Relaxed crystal structures

LuHS2 (Cmc21), relaxed in rev-vdW-DF2:
{"group": "Cmc2_1", "cell": {"a": 3.918, "b": 16.714, "c": 5.277}, "sites": [["Lu", "4a", 0, 0.1864, 0], ["H", "4a", 0, 0.4565, 0.3011], ["S", "4a", 0, 0.2008, 0.5021], ["S", "4a", 0, 0.4227, 0.5372]]}

NaLuS2 (R-3m), relaxed in rev-vdW-DF2:
{"group": "R-3m", "cell": {"a": 3.877, "c": 19.778}, "sites": [["Na", "3a", 0, 0, 0], ["Lu", "3b", 0, 0, 0.5], ["S", "6c", 0, 0, 0.2419]]}

NaSbS2 (C2/c), relaxed in rev-vdW-DF2:
{"group": "C2/c", "cell": {"a": 8.15, "b": 8.204, "c": 6.875, "beta": 124.14}, "sites": [["Na", "4e", 0, 0.6329, 0.25], ["Sb", "4e", 0, 0.1038, 0.25], ["S", "8f", 0.226, 0.905, 0.2396]]}

NaNbS2 (P63/mmc), relaxed in rev-vdW-DF2:
{"group": "P6_3/mmc", "cell": {"a": 3.402, "c": 14.178}, "sites": [["Na", "2a", 0, 0, 0], ["Nb", "2b", 0, 0, 0.25], ["S", "4f", "1/3", "2/3", 0.14]]}

NaBiS2 (C2/c), relaxed in rev-vdW-DF2:
{"group": "C2/c", "cell": {"a": 8.038, "b": 8.063, "c": 7.036, "beta": 124.18}, "sites": [["Na", "4e", 0, 0.6256, 0.25], ["Bi", "4e", 0, 0.1141, 0.25], ["S", "8f", 0.24, 0.8803, 0.2362]]}

NaSbS2 (Cc), relaxed in rev-vdW-DF2:
{"group": "Cc", "cell": {"a": 12.899, "b": 5.794, "c": 5.745, "beta": 114.93}, "sites": [["Na", "4a", 0.247, 0.255, 0.747], ["Sb", "4a", 0.0226, 0.2291, 0.0481], ["S", "4a", -0.0062, 0.208, 0.4682], ["S", "4a", 0.2267, 0.244, 0.227]]}

LiSbS2 (Cm), relaxed in rev-vdW-DF2:
{"group": "Cm", "cell": {"a": 5.51, "b": 5.486, "c": 5.556, "beta": 91.39}, "sites": [["Li", "2a", 0, 0, 0], ["Sb", "2a", 0.4857, 0, 0.5366], ["S", "2a", 0.0129, 0, 0.4752], ["S", "2a", 0.5074, 0, 0.9697]]}

LiSbS2 (C2/c), relaxed in rev-vdW-DF2:
{"group": "C2/c", "cell": {"a": 7.775, "b": 7.814, "c": 6.726, "beta": 125.54}, "sites": [["Li", "4e", 0, 0.6244, 0.25], ["Sb", "4e", 0, 0.1088, 0.25], ["S", "8f", 0.244, 0.8919, 0.2564]]}

NaSbS2 (Pc), relaxed in rev-vdW-DF2:
{"group": "Pc", "cell": {"a": 5.837, "b": 5.798, "c": 5.748, "beta": 91.4}, "sites": [["Na", "2a", 0.494, 0.2527, 0.5], ["Sb", "2a", 0.0437, 0.2286, 0.9744], ["S", "2a", 0.9884, 0.2084, 0.5261], ["S", "2a", 0.4528, 0.2475, -0.0002]]}

LiSbS2 (R-3m), relaxed in rev-vdW-DF2:
{"group": "R-3m", "cell": {"a": 3.876, "c": 18.673}, "sites": [["Li", "3a", 0, 0, 0], ["Sb", "3b", 0, 0, 0.5], ["S", "6c", 0, 0, 0.2538]]}

CaSnS2 (R-3m), relaxed in vdW-DF-cx:
{"group": "R-3m", "cell": {"a": 4.039, "c": 20.111}, "sites": [["Ca", "3a", 0, 0, 0], ["Sn", "3b", 0, 0, 0.5], ["S", "6c", 0, 0, 0.2538]]}

CaSnS2 (Pmmn), relaxed in vdW-DF-cx:
{"group": "Pmmn", "origin": 2, "cell": {"a": 4.035, "b": 5.724, "c": 8.168}, "sites": [["Ca", "2a", 0.25, 0.25, 0.1243], ["Sn", "2a", 0.25, 0.25, 0.6273], ["S", "2b", 0.25, 0.75, 0.6356], ["S", "2b", 0.25, 0.75, 0.119]]}

SrSnS2 (Pc), relaxed in vdW-DF-cx:
{"group": "Pc", "cell": {"a": 5.926, "b": 5.955, "c": 5.923, "beta": 88.76}, "sites": [["Sr", "2a", 0.494, 0.2496, 0.5], ["Sn", "2a", 0.0072, 0.2343, 0.9967], ["S", "2a", 0.9958, 0.214, 0.5366], ["S", "2a", 0.4608, 0.2493, -0.0006]]}

SrSnS2 (Cc), relaxed in rev-vdW-DF2:
{"group": "Cc", "cell": {"a": 13.399, "b": 5.99, "c": 5.961, "beta": 117.1}, "sites": [["Sr", "4a", 0.247, 0.2483, 0.747], ["Sn", "4a", 0.0046, 0.2352, 0.013], ["S", "4a", 0.9981, 0.2127, 0.4656], ["S", "4a", 0.2315, 0.2507, 0.2327]]}
